Relaxed structures from a DFT study of a free-standing 1.77 nm thick (001) film of NbAs (I41md); 12 atomic layers, unlike faces with the top one Nb-terminated

They can include metastable forms, forms that only their symmetry keeps from distorting, and reference structures, such as a clean host or a free molecule. Many lattices were held, and may come from another functional.

A bulk crystal (NbAs), relaxed in r2SCAN with the lattice free:
{"group": "I4_1md", "cell": {"a": 3.469, "c": 11.785}, "sites": [["As", "4a", 0, 0, 0.5831], ["Nb", "4a", 0, 0, 0.0009]]}

A bulk crystal (NbAs), relaxed in PBEsol with the lattice free:
{"group": "I4_1md", "cell": {"a": 3.45, "c": 11.614}, "sites": [["As", "4a", 0, 0, 0.5827], ["Nb", "4a", 0, 0, 0.0013]]}

A bulk crystal (NbAs), relaxed in RPBE with the lattice free:
{"group": "I4_1md", "cell": {"a": 3.5, "c": 11.835}, "sites": [["As", "4a", 0, 0, 0.5829], ["Nb", "4a", 0, 0, 0.0011]]}

A film (6 As and 6 Nb atoms), relaxed in PBEsol:
12
Lattice="3.4692 0 0 0 3.4692 0 0 0 30.7" pbc="T T F"
As 1.735 0 7.639
Nb 0 1.735 8.592
As 1.735 1.735 10.548
Nb 0 0 11.499
As 0 1.735 13.449
Nb 1.735 0 14.388
As 0 0 16.341
Nb 1.735 1.735 17.277
As 1.735 0 19.231
Nb 0 1.735 20.171
As 1.735 1.735 22.15
Nb 0 0 22.914

A film (6 As and 6 Nb atoms), relaxed in r2SCAN:
12
Lattice="3.4692 0 0 0 3.4692 0 0 0 30.7" pbc="T T F"
As 1.735 0 7.462
Nb 0 1.735 8.463
As 1.735 1.735 10.443
Nb 0 0 11.433
As 0 1.735 13.407
Nb 1.735 0 14.382
As 0 0 16.358
Nb 1.735 1.735 17.331
As 1.735 0 19.304
Nb 0 1.735 20.28
As 1.735 1.735 22.282
Nb 0 0 23.055

A film (6 As and 6 Nb atoms, net moment 1.6 μB), relaxed in r2SCAN:
12
Lattice="3.4692 0 0 0 3.4692 0 0 0 30.7" pbc="T T F"
As 1.735 0 7.46
Nb 0 1.735 8.46
As 1.735 1.735 10.439
Nb 0 0 11.428
As 0 1.735 13.402
Nb 1.735 0 14.378
As 0 0 16.355
Nb 1.735 1.735 17.327
As 1.735 0 19.305
Nb 0 1.735 20.288
As 1.735 1.735 22.297
Nb 0 0 23.062
